Relaxed structures: Fm-3m SrO(100) on I-42m Zr3GeO8(001)

2 cells of SrO(100) on 1 of Zr3GeO8(001), with [010] along [100]; the film is strained by −2.7% and −2.7% in the plane and +1.7% along its normal. The learned potential PET-MAD placed the film on the substrate, for up to three pairs of terminations. DFT then relaxed up to 6 Å on each side of the interface, with the rest of the substrate held and the rest of the film rigid, and the same atoms of each slab alone.

The interface (4 Ge, 46 O, 14 Sr and 12 Zr atoms), relaxed in r2SCAN+rVV10:
76
Lattice="5.0088 0 0 0 5.0088 0 0 0 51.2" pbc="T T F"
O 1.163 1.177 6.637
O 3.839 3.853 6.638
Zr 2.498 0.009 7.594
Zr 5.004 2.514 7.595
O 3.505 1.508 8.487
O 1.502 3.511 8.485
O 1.074 1.077 9.312
O 3.936 3.934 9.312
Ge 0 0 10.223
Zr 2.503 2.506 10.199
O 3.93 1.078 11.135
O 1.079 3.932 11.136
O 1.519 1.519 11.879
O 3.49 3.49 11.879
Zr 2.504 0 12.83
Zr 0 2.504 12.83
O 4.023 0.986 13.782
O 0.986 4.023 13.782
O 1.435 1.435 14.507
O 3.573 3.573 14.507
Zr 0 0 15.444
Ge 2.504 2.504 15.444
O 3.573 1.435 16.381
O 1.435 3.573 16.381
O 0.986 0.986 17.106
O 4.023 4.023 17.106
Zr 2.504 0 18.057
Zr 0 2.504 18.057
O 3.49 1.519 19.009
O 1.519 3.49 19.009
O 1.069 1.069 19.734
O 3.94 3.94 19.734
Ge 0 0 20.671
Zr 2.504 2.504 20.671
O 3.939 1.071 21.593
O 1.072 3.941 21.594
O 1.526 1.524 22.365
O 3.482 3.48 22.363
Zr 5 2.492 23.292
Zr 2.495 5.002 23.291
O 3.999 0.992 24.213
O 1.016 3.976 24.216
O 1.389 1.36 25.077
O 3.633 3.6 25.077
Ge 2.509 2.481 25.889
Zr 0.004 4.985 25.959
O 3.586 1.403 26.744
O 1.433 3.558 26.745
O 0.004 4.983 28.127
Sr 0.004 2.479 28.697
Sr 2.508 4.984 28.697
O 2.507 2.477 29.155
O 0.004 2.477 31.476
Sr 2.508 2.477 31.486
O 2.509 4.982 31.477
Sr 0.004 4.982 31.556
Sr 0.004 2.477 34.106
O 2.508 2.477 34.106
O 0.004 4.981 34.106
Sr 2.508 4.981 34.106
O 0.004 2.477 36.724
Sr 2.508 2.477 36.724
Sr 0.004 4.981 36.724
O 2.508 4.981 36.724
Sr 0.004 2.477 39.341
O 2.508 2.477 39.341
O 0.004 4.981 39.341
Sr 2.508 4.981 39.341
O 0.003 2.476 41.951
Sr 2.508 2.476 41.958
Sr 0.004 4.981 41.958
O 2.507 4.98 41.951
O 2.507 2.471 44.47
O 0.003 4.975 44.47
Sr 0.003 2.474 44.557
Sr 2.508 4.978 44.557

The strained slab of Fm-3m SrO(100) alone (14 O and 14 Sr atoms), relaxed in r2SCAN+rVV10:
28
Lattice="5.0088 0 0 0 5.0088 0 0 0 28.8" pbc="T T F"
Sr 0.004 2.471 6.589
Sr 2.508 4.975 6.588
O 2.508 2.47 6.656
O 0.004 4.975 6.656
O 0.004 2.471 9.15
O 2.508 4.976 9.149
Sr 2.508 2.472 9.177
Sr 0.004 4.976 9.178
Sr 0.004 2.472 11.783
O 2.509 2.472 11.783
O 0.004 4.977 11.783
Sr 2.509 4.977 11.783
O 0.004 2.472 14.4
Sr 2.509 2.472 14.4
Sr 0.004 4.977 14.4
O 2.509 4.977 14.4
Sr 0.004 2.472 17.018
O 2.509 2.472 17.018
O 0.004 4.977 17.018
Sr 2.509 4.977 17.018
O 0.003 2.471 19.628
Sr 2.509 2.472 19.635
Sr 0.004 4.976 19.635
O 2.508 4.976 19.628
O 2.508 2.466 22.147
O 0.003 4.971 22.147
Sr 0.004 2.469 22.234
Sr 2.508 4.974 22.234

The interface (4 Ge, 46 O, 14 Sr and 12 Zr atoms), relaxed in r2SCAN+rVV10:
76
Lattice="5.0088 0 0 0 5.0088 0 0 0 51.84" pbc="T T F"
O 1.334 1.342 6.698
O 3.663 3.671 6.697
Ge 2.499 2.505 7.403
Zr 5.003 0.002 7.634
O 3.58 1.425 8.365
O 1.418 3.585 8.366
O 0.961 0.966 9.3
O 4.038 4.044 9.299
Zr 2.501 0.003 10.19
Zr 5.007 2.507 10.189
O 3.478 1.532 11.12
O 1.53 3.48 11.119
O 1.069 1.069 11.882
O 3.94 3.94 11.882
Ge 0 0 12.819
Zr 2.504 2.504 12.819
O 3.94 1.069 13.756
O 1.069 3.94 13.756
O 1.519 1.519 14.481
O 3.49 3.49 14.481
Zr 2.504 0 15.433
Zr 0 2.504 15.433
O 4.023 0.986 16.384
O 0.986 4.023 16.384
O 1.435 1.435 17.109
O 3.573 3.573 17.109
Zr 0 0 18.046
Ge 2.504 2.504 18.046
O 3.573 1.435 18.983
O 1.435 3.573 18.983
O 0.986 0.986 19.708
O 4.023 4.023 19.708
Zr 2.504 0 20.66
Zr 0 2.504 20.66
O 3.483 1.526 21.604
O 1.518 3.491 21.609
O 1.073 1.079 22.357
O 3.929 3.935 22.357
Ge 5.004 0.004 23.271
Zr 2.5 2.507 23.29
O 3.926 1.082 24.176
O 1.067 3.94 24.19
O 1.499 1.508 25.008
O 3.497 3.507 25.008
Zr 2.494 0.001 25.902
Zr 5.002 2.508 25.901
O 3.897 1.105 26.823
O 1.196 3.806 26.843
Sr 3.962 1.039 29.372
O 1.461 1.058 29.392
O 3.943 3.54 29.393
Sr 1.447 3.554 29.375
O 3.953 1.047 31.975
Sr 1.449 1.051 31.971
O 1.443 3.557 31.973
Sr 3.949 3.551 31.971
O 1.446 1.05 34.577
Sr 3.95 1.05 34.577
Sr 1.446 3.554 34.577
O 3.95 3.554 34.577
Sr 1.446 1.05 37.194
O 3.95 1.05 37.194
O 1.446 3.554 37.194
Sr 3.95 3.554 37.194
O 1.446 1.05 39.812
Sr 3.95 1.05 39.812
Sr 1.446 3.554 39.812
O 3.95 3.554 39.812
Sr 1.446 1.049 42.429
O 3.949 1.049 42.422
O 1.445 3.553 42.422
Sr 3.95 3.554 42.429
O 1.445 1.044 44.941
O 3.949 3.548 44.941
Sr 3.949 1.047 45.028
Sr 1.445 3.551 45.028
